Relaxed crystal structures

Fe2TeO6 (P42/mnm), relaxed in r2SCAN+U:
{"group": "P4_2/mnm", "cell": {"a": 4.618, "c": 9.126}, "sites": [["Te", "2a", 0, 0, 0], ["Fe", "4e", 0, 0, 0.3348], ["O", "4f", 0.2961, 0.2961, 0], ["O", "8j", 0.3077, 0.3077, 0.3396]]}

Ga2O3 (Cmcm), no spin, relaxed in r2SCAN+U:
{"group": "Cmcm", "cell": {"a": 2.773, "b": 9.24, "c": 7.197}, "sites": [["Ga", "4c", 0, 0.247, 0.25], ["Ga", "4a", 0, 0, 0], ["O", "4c", 0, 0.8932, 0.25], ["O", "8f", 0, 0.6367, 0.4239]]}
